Relaxed crystal structures

HoPt (Cmcm), relaxed in r2SCAN:
{"group": "Cmcm", "cell": {"a": 3.72, "b": 10.447, "c": 4.426}, "sites": [["Ho", "4c", 0, 0.1381, 0.25], ["Pt", "4c", 0, 0.4116, 0.25]]}

Ho3Pt2 (R-3), relaxed in r2SCAN:
{"group": "R-3", "cell": {"a": 8.591, "c": 16.615}, "sites": [["Ho", "3b", 0, 0, 0.5], ["Ho", "6c", 0, 0, 0.3029], ["Ho", "18f", 0.2518, 0.2593, 0.0923], ["Pt", "18f", 0.0158, 0.3975, 0.0714]]}

Ho3Pt2 (C2/m), relaxed in r2SCAN:
{"group": "C2/m", "cell": {"a": 13.764, "b": 3.727, "c": 9.682, "beta": 105.33}, "sites": [["Ho", "4i", 0.1316, 0, 0.9939], ["Ho", "4i", 0.4047, 0, 0.3343], ["Ho", "4i", 0.1459, 0, 0.3624], ["Pt", "4i", 0.5302, 0, 0.154], ["Pt", "4i", 0.7519, 0, 0.2235]]}

Ho5Pt4 (Pnma), relaxed in r2SCAN:
{"group": "Pnma", "cell": {"a": 7.43, "b": 14.442, "c": 7.508}, "sites": [["Ho", "4c", 0.317, 0.25, 0.0112], ["Ho", "8d", 0.0011, 0.0931, 0.1805], ["Ho", "8d", 0.3445, 0.8778, 0.1662], ["Pt", "4c", 0.1829, 0.25, 0.3578], ["Pt", "4c", 0.9515, 0.25, 0.8866], ["Pt", "8d", 0.1851, 0.9586, 0.4662]]}

Ho3Pt2 (P4/mbm), relaxed in r2SCAN:
{"group": "P4/mbm", "cell": {"a": 7.611, "c": 3.972}, "sites": [["Ho", "2a", 0, 0, 0], ["Ho", "4h", 0.1602, 0.6602, 0.5], ["Pt", "4g", 0.3598, 0.8598, 0]]}

Ho7Pt3 (P63mc), relaxed in r2SCAN:
{"group": "P6_3mc", "cell": {"a": 9.784, "c": 6.243}, "sites": [["Ho", "2b", "1/3", "2/3", 0.03], ["Ho", "6c", 0.1267, 0.8733, 0.2185], ["Ho", "6c", 0.5392, 0.4608, 0.0367], ["Pt", "6c", 0.8103, 0.1897, 0.2953]]}

Ho2Pt (Pnma), relaxed in PBEsol:
{"group": "Pnma", "cell": {"a": 6.99, "b": 4.686, "c": 8.622}, "sites": [["Ho", "4c", 0.8544, 0.25, 0.0805], ["Ho", "4c", 0.9903, 0.25, 0.6697], ["Pt", "4c", 0.2589, 0.25, 0.0928]]}

Ho2Pt (I4/mcm), relaxed in r2SCAN:
{"group": "I4/mcm", "cell": {"a": 6.804, "c": 6.417}, "sites": [["Ho", "8h", 0.1843, 0.6843, 0], ["Pt", "4a", 0, 0, 0.25]]}
